Relaxed structures from a DFT study of these cases:
- Ru in place of one Ni atom 0.3 Å below the Ni/Si-terminated NiSi(111) surface; axes b < a < c
- Ru in place of one Ni atom 0.5 Å below the Ni/Si-terminated NiSi(111) surface; axes b < a < c
- Ru in place of one Ni atom 1.7 Å below the Ni/Si-terminated NiSi(111) surface; axes b < a < c
- Ru in place of one Ni atom 4.0 Å below the Ni/Si-terminated NiSi(111) surface; axes b < a < c

They can include metastable forms, forms that only their symmetry keeps from distorting, and reference structures, such as a clean host or a free molecule. Many lattices were held, and may come from another functional. Learned potentials proposed many of the starting structures, and made any amorphous part.

A slab (35 Ni, 1 Ru and 40 Si atoms), relaxed in rev-vdW-DF2 with the first 26 atoms held:
76
Lattice="10.154 0 0 -0.47 7.5943 0 0 0 24.3" pbc="T T F"
Si 8.977 0.833 5.5
Si 3.665 4.63 5.5
Ni 1.128 0.699 5.714
Ni 5.97 4.496 5.714
Si 5.958 2.223 5.849
Si 0.646 6.02 5.849
Si 3.379 1.497 5.925
Si 8.221 5.294 5.925
Ni 8.209 3.022 6.06
Ni 2.897 6.819 6.06
Si 0.36 2.887 6.274
Si 5.202 6.684 6.274
Ni 7.278 0.711 7.01
Ni 1.966 4.508 7.01
Ni 4.285 3.147 7.279
Ni 9.127 6.944 7.279
Si 1.049 0.97 8.015
Si 5.891 4.768 8.015
Ni 3.354 0.836 8.229
Ni 8.196 4.633 8.229
Si 5.605 1.635 8.44
Si 8.184 2.361 8.365
Si 0.293 5.432 8.44
Si 2.872 6.158 8.365
Ni 0.281 3.159 8.575
Ni 5.123 6.956 8.575
Si 2.584 3.022 8.772
Si 7.426 6.818 8.773
Ni 9.503 0.856 9.549
Ni 4.191 4.646 9.555
Ni 6.491 3.295 9.803
Ni 1.185 7.095 9.803
Si 3.242 1.14 10.523
Si 8.084 4.928 10.53
Ni 5.561 1.002 10.743
Ni 0.252 4.798 10.753
Si 7.813 1.781 10.946
Si 0.212 2.53 10.893
Si 2.503 5.572 10.949
Si 5.065 6.324 10.885
Ni 2.466 3.3 11.087
Ni 7.313 7.101 11.084
Si 4.788 3.179 11.334
Si 9.631 6.973 11.31
Ni 1.534 1.026 12.045
Ni 6.377 4.809 12.045
Ni 8.678 3.459 12.296
Ni 3.382 7.256 12.266
Si 5.452 1.283 13.061
Si 0.138 5.075 13.079
Ni 7.752 1.14 13.226
Ni 2.441 4.942 13.237
Si 2.409 2.682 13.417
Si 7.262 6.47 13.404
Si 9.983 1.959 13.501
Si 4.685 5.75 13.48
Ni 4.677 3.46 13.628
Ni 9.522 7.274 13.59
Si 6.987 3.321 13.816
Si 1.683 7.119 13.782
Ni 3.736 1.174 14.522
Ni 8.607 5.013 14.579
Ni 5.609 7.421 14.843
Ni 0.759 3.624 14.873
Si 2.241 5.22 15.64
Si 7.664 1.315 15.657
Ni 10.022 1.371 15.742
Ni 4.588 5.195 15.698
Si 2.116 2.109 16.024
Si 6.916 5.923 16.035
Si 9.374 6.742 15.957
Ni 1.426 7.42 15.98
Si 4.414 2.951 16.055
Ru 6.718 3.579 16.086
Si 9.036 3.344 16.214
Si 3.69 7.197 16.207

A slab (35 Ni, 1 Ru and 40 Si atoms), relaxed in rev-vdW-DF2 with the first 26 atoms held:
76
Lattice="10.154 0 0 -0.47 7.5943 0 0 0 24.3" pbc="T T F"
Si 8.977 0.833 5.5
Si 3.665 4.63 5.5
Ni 1.128 0.699 5.714
Ni 5.97 4.496 5.714
Si 5.958 2.223 5.849
Si 0.646 6.02 5.849
Si 3.379 1.497 5.925
Si 8.221 5.294 5.925
Ni 8.209 3.022 6.06
Ni 2.897 6.819 6.06
Si 0.36 2.887 6.274
Si 5.202 6.684 6.274
Ni 7.278 0.711 7.01
Ni 1.966 4.508 7.01
Ni 4.285 3.147 7.279
Ni 9.127 6.944 7.279
Si 1.049 0.97 8.015
Si 5.891 4.768 8.015
Ni 3.354 0.836 8.229
Ni 8.196 4.633 8.229
Si 5.605 1.635 8.44
Si 8.184 2.361 8.365
Si 0.293 5.432 8.44
Si 2.872 6.158 8.365
Ni 0.281 3.159 8.575
Ni 5.123 6.956 8.575
Si 2.584 3.019 8.769
Si 7.426 6.817 8.771
Ni 9.502 0.855 9.55
Ni 4.191 4.651 9.552
Ni 6.491 3.293 9.797
Ni 1.181 7.09 9.807
Si 3.237 1.138 10.53
Si 8.084 4.925 10.529
Ni 5.566 1.005 10.752
Ni 0.245 4.798 10.754
Si 0.219 2.521 10.902
Si 2.498 5.574 10.947
Si 5.053 6.331 10.883
Si 7.817 1.783 10.951
Ni 2.461 3.303 11.08
Ni 7.311 7.098 11.085
Si 4.778 3.171 11.311
Si 9.627 6.983 11.318
Ni 6.361 4.809 12.017
Ni 1.533 1.024 12.061
Ni 8.705 3.448 12.303
Ni 3.37 7.255 12.279
Si 5.434 1.287 13.069
Si 0.13 5.082 13.07
Ni 7.733 1.132 13.226
Ni 2.434 4.94 13.226
Si 2.395 2.686 13.411
Si 7.239 6.455 13.399
Si 4.671 5.739 13.472
Si 9.978 1.939 13.564
Ni 4.663 3.465 13.602
Ni 9.499 7.255 13.597
Si 6.976 3.319 13.766
Si 1.668 7.112 13.798
Ni 3.727 1.192 14.55
Ni 8.576 4.966 14.561
Ni 5.568 7.408 14.826
Ni 0.757 3.668 14.85
Si 7.494 1.391 15.639
Si 2.308 5.172 15.636
Ni 4.645 5.168 15.708
Ru 9.941 1.354 15.876
Si 9.399 6.621 15.938
Si 2.079 2.112 16.049
Si 4.44 2.949 15.976
Ni 6.65 3.606 15.952
Si 6.895 5.9 15.998
Ni 1.488 7.358 16.003
Si 8.904 3.394 16.228
Si 3.726 7.178 16.23

A slab (35 Ni, 1 Ru and 40 Si atoms), relaxed in rev-vdW-DF2 with the first 26 atoms held:
76
Lattice="10.154 0 0 -0.47 7.5943 0 0 0 24.3" pbc="T T F"
Si 8.977 0.833 5.5
Si 3.665 4.63 5.5
Ni 1.128 0.699 5.714
Ni 5.97 4.496 5.714
Si 5.958 2.223 5.849
Si 0.646 6.02 5.849
Si 3.379 1.497 5.925
Si 8.221 5.294 5.925
Ni 8.209 3.022 6.06
Ni 2.897 6.819 6.06
Si 0.36 2.887 6.274
Si 5.202 6.684 6.274
Ni 7.278 0.711 7.01
Ni 1.966 4.508 7.01
Ni 4.285 3.147 7.279
Ni 9.127 6.944 7.279
Si 1.049 0.97 8.015
Si 5.891 4.768 8.015
Ni 3.354 0.836 8.229
Ni 8.196 4.633 8.229
Si 5.605 1.635 8.44
Si 8.184 2.361 8.365
Si 0.293 5.432 8.44
Si 2.872 6.158 8.365
Ni 0.281 3.159 8.575
Ni 5.123 6.956 8.575
Si 2.586 3.018 8.773
Si 7.427 6.82 8.775
Ni 9.503 0.851 9.553
Ni 4.191 4.658 9.555
Ni 6.493 3.294 9.8
Ni 1.183 7.09 9.799
Si 3.25 1.127 10.529
Si 8.077 4.933 10.524
Ni 0.248 4.799 10.735
Ni 5.57 1.006 10.769
Si 0.223 2.528 10.877
Si 5.053 6.329 10.904
Si 7.819 1.778 10.951
Si 2.497 5.584 10.966
Ni 2.47 3.304 11.081
Ni 7.31 7.1 11.095
Si 4.788 3.178 11.308
Si 9.626 6.967 11.309
Ni 1.529 1.009 12.022
Ni 6.371 4.808 12.041
Ni 8.702 3.461 12.266
Ni 3.377 7.259 12.314
Si 0.137 5.095 13.046
Si 5.462 1.276 13.102
Ni 7.758 1.147 13.246
Ni 2.443 4.933 13.255
Si 2.412 2.674 13.387
Si 7.248 6.463 13.423
Si 9.992 1.934 13.452
Si 4.683 5.75 13.518
Ni 4.691 3.492 13.585
Ni 9.511 7.251 13.595
Si 7.015 3.346 13.8
Si 1.668 7.091 13.813
Ni 8.606 4.965 14.544
Ru 3.749 1.221 14.741
Ni 0.683 3.629 14.814
Ni 5.626 7.369 14.887
Ni 9.872 1.329 15.671
Si 7.51 1.422 15.652
Si 2.265 5.097 15.662
Ni 4.677 5.118 15.781
Si 1.869 2.069 15.886
Si 4.797 2.896 15.931
Ni 6.852 3.687 16.019
Si 6.984 5.942 16.029
Si 9.354 6.688 15.978
Ni 1.364 7.338 16.025
Si 9.049 3.368 16.258
Si 3.677 7.044 16.262

A slab (35 Ni, 1 Ru and 40 Si atoms), relaxed in rev-vdW-DF2 with the first 26 atoms held:
76
Lattice="10.154 0 0 -0.47 7.5943 0 0 0 24.3" pbc="T T F"
Si 8.977 0.833 5.5
Si 3.665 4.63 5.5
Ni 1.128 0.699 5.714
Ni 5.97 4.496 5.714
Si 5.958 2.223 5.849
Si 0.646 6.02 5.849
Si 3.379 1.497 5.925
Si 8.221 5.294 5.925
Ni 8.209 3.022 6.06
Ni 2.897 6.819 6.06
Si 0.36 2.887 6.274
Si 5.202 6.684 6.274
Ni 7.278 0.711 7.01
Ni 1.966 4.508 7.01
Ni 4.285 3.147 7.279
Ni 9.127 6.944 7.279
Si 1.049 0.97 8.015
Si 5.891 4.768 8.015
Ni 3.354 0.836 8.229
Ni 8.196 4.633 8.229
Si 5.605 1.635 8.44
Si 8.184 2.361 8.365
Si 0.293 5.432 8.44
Si 2.872 6.158 8.365
Ni 0.281 3.159 8.575
Ni 5.123 6.956 8.575
Si 2.586 3.025 8.772
Si 7.423 6.814 8.769
Ni 9.503 0.846 9.531
Ni 4.19 4.653 9.558
Ni 6.488 3.298 9.808
Ni 1.177 7.088 9.807
Si 3.238 1.136 10.521
Si 8.069 4.957 10.521
Ni 5.554 1.008 10.749
Ni 0.262 4.833 10.744
Si 7.805 1.759 10.935
Si 0.216 2.516 10.891
Si 5.035 6.34 10.89
Si 2.496 5.574 10.957
Ni 2.46 3.297 11.088
Ni 7.296 7.105 11.082
Si 4.774 3.17 11.324
Si 9.619 7.002 11.321
Ni 1.547 1.008 12.044
Ni 6.31 4.84 12.036
Ru 8.662 3.467 12.321
Ni 3.362 7.266 12.281
Si 5.415 1.277 13.08
Si 0.125 5.11 13.099
Ni 2.423 4.936 13.245
Ni 7.707 1.117 13.287
Si 2.38 2.672 13.424
Si 7.252 6.446 13.413
Si 10.012 1.926 13.503
Si 4.658 5.747 13.48
Ni 4.625 3.46 13.616
Ni 9.511 7.27 13.615
Si 6.913 3.322 13.849
Si 1.677 7.115 13.798
Ni 3.715 1.18 14.574
Ni 8.576 5.016 14.655
Ni 0.7 3.623 14.879
Ni 5.551 7.412 14.86
Si 2.221 5.194 15.647
Si 7.53 1.371 15.672
Ni 4.596 5.166 15.717
Ni 9.917 1.379 15.751
Si 2.042 2.119 16.024
Si 4.458 2.929 15.986
Ni 6.671 3.604 16.04
Si 6.855 5.904 16.021
Si 9.35 6.748 15.972
Ni 1.393 7.424 15.989
Si 8.945 3.362 16.264
Si 3.657 7.175 16.26
